Relaxed structures: TaCo2B4

Films of TaCo2B4 were cut with (001), (010) or (100) faces. Each has the bulk's composition, and bare surfaces. Indices refer to the conventional cell of the ordered crystal (Immm). The in-plane lattice was held at the bulk's, and all atoms relaxed.

The (010) surface of TaCo2B4 (Immm), 7.8 Å film, relaxed in r2SCAN:
35
Lattice="12.3735 0 0 0 3.0276 0 0 0 19.2108" pbc="T T F"
B 0.974 1.514 6.5
Ta 6.187 1.514 6.537
B 11.4 1.514 6.5
B 1.829 0 6.583
B 10.545 0 6.583
Co 3.83 0 6.661
Co 8.543 0 6.661
Ta 0 0 8.005
B 5.284 0 8.035
B 7.089 0 8.035
B 4.301 1.514 8.001
B 8.072 1.514 8.001
Co 2.294 1.514 8.095
Co 10.08 1.514 8.095
B 1.872 0 9.605
Co 3.903 0 9.605
Co 8.471 0 9.605
B 10.502 0 9.605
B 0.915 1.514 9.605
Ta 6.187 1.514 9.605
B 11.458 1.514 9.605
Co 2.294 1.514 11.116
Co 10.08 1.514 11.116
Ta 0 0 11.206
B 5.284 0 11.176
B 7.089 0 11.176
B 4.301 1.514 11.21
B 8.072 1.514 11.21
Co 3.83 0 12.55
Co 8.543 0 12.55
B 1.829 0 12.628
B 10.545 0 12.628
B 0.974 1.514 12.71
Ta 6.187 1.514 12.674
B 11.4 1.514 12.71

The (010) surface of TaCo2B4 (Immm), 7.8 Å film, relaxed in PBEsol:
35
Lattice="12.3567 0 0 0 3.0206 0 0 0 19.2108" pbc="T T F"
B 0.949 1.51 6.507
Ta 6.178 1.51 6.55
B 11.408 1.51 6.507
B 1.827 0 6.603
B 10.53 0 6.603
Co 3.821 0 6.682
Co 8.535 0 6.682
Ta 0 0 8.017
B 5.28 0 8.043
B 7.077 0 8.043
B 4.295 1.51 8.012
B 8.061 1.51 8.012
Co 2.282 1.51 8.089
Co 10.075 1.51 8.089
B 1.869 0 9.605
Co 3.895 0 9.605
Co 8.462 0 9.605
B 10.488 0 9.605
B 0.916 1.51 9.605
Ta 6.178 1.51 9.605
B 11.441 1.51 9.605
Co 2.282 1.51 11.121
Co 10.075 1.51 11.121
Ta 0 0 11.194
B 5.28 0 11.167
B 7.077 0 11.167
B 4.295 1.51 11.199
B 8.061 1.51 11.199
Co 3.821 0 12.529
Co 8.535 0 12.529
B 1.827 0 12.608
B 10.53 0 12.608
B 0.949 1.51 12.704
Ta 6.178 1.51 12.661
B 11.408 1.51 12.704

The (100) surface of TaCo2B4 (Immm), 7.6 Å film, relaxed in r2SCAN:
35
Lattice="12.3735 0 0 0 3.1193 0 0 0 19.0412" pbc="T T F"
B 0.899 1.56 6.468
Ta 6.187 1.56 6.496
B 11.475 1.56 6.468
B 4.32 0 6.591
B 8.054 0 6.591
Co 2.298 0 6.727
Co 10.076 0 6.727
Co 3.926 1.56 7.941
Co 8.448 1.56 7.941
Ta 0 0 7.978
B 5.289 0 8.023
B 7.085 0 8.023
B 1.885 1.56 7.973
B 10.488 1.56 7.973
Co 2.327 0 9.521
B 4.324 0 9.521
B 8.049 0 9.521
Co 10.047 0 9.521
B 0.924 1.56 9.521
Ta 6.187 1.56 9.521
B 11.449 1.56 9.521
B 5.289 0 11.018
B 7.085 0 11.018
Ta 0 0 11.064
B 1.885 1.56 11.068
Co 3.926 1.56 11.1
Co 8.448 1.56 11.1
B 10.488 1.56 11.068
Co 2.298 0 12.315
Co 10.076 0 12.315
B 4.32 0 12.45
B 8.054 0 12.45
Ta 6.187 1.56 12.545
B 0.899 1.56 12.573
B 11.475 1.56 12.573

The (100) surface of TaCo2B4 (Immm), 7.6 Å film, relaxed in PBEsol:
35
Lattice="12.3567 0 0 0 3.1054 0 0 0 19.0412" pbc="T T F"
B 0.903 1.553 6.478
Ta 6.178 1.553 6.503
B 11.454 1.553 6.478
B 4.313 0 6.598
B 8.044 0 6.598
Co 2.294 0 6.741
Co 10.063 0 6.741
Co 3.922 1.553 7.947
Co 8.435 1.553 7.947
Ta 0 0 7.984
B 5.283 0 8.024
B 7.073 0 8.024
B 1.882 1.553 7.986
B 10.475 1.553 7.986
Co 2.323 0 9.521
B 4.32 0 9.521
B 8.037 0 9.521
Co 10.033 0 9.521
B 0.919 1.553 9.521
Ta 6.178 1.553 9.521
B 11.438 1.553 9.521
B 5.283 0 11.017
B 7.073 0 11.017
Ta 0 0 11.057
B 1.882 1.553 11.055
Co 3.922 1.553 11.095
Co 8.435 1.553 11.095
B 10.475 1.553 11.055
Co 2.294 0 12.301
Co 10.063 0 12.301
B 4.313 0 12.443
B 8.044 0 12.443
Ta 6.178 1.553 12.538
B 0.903 1.553 12.563
B 11.454 1.553 12.563
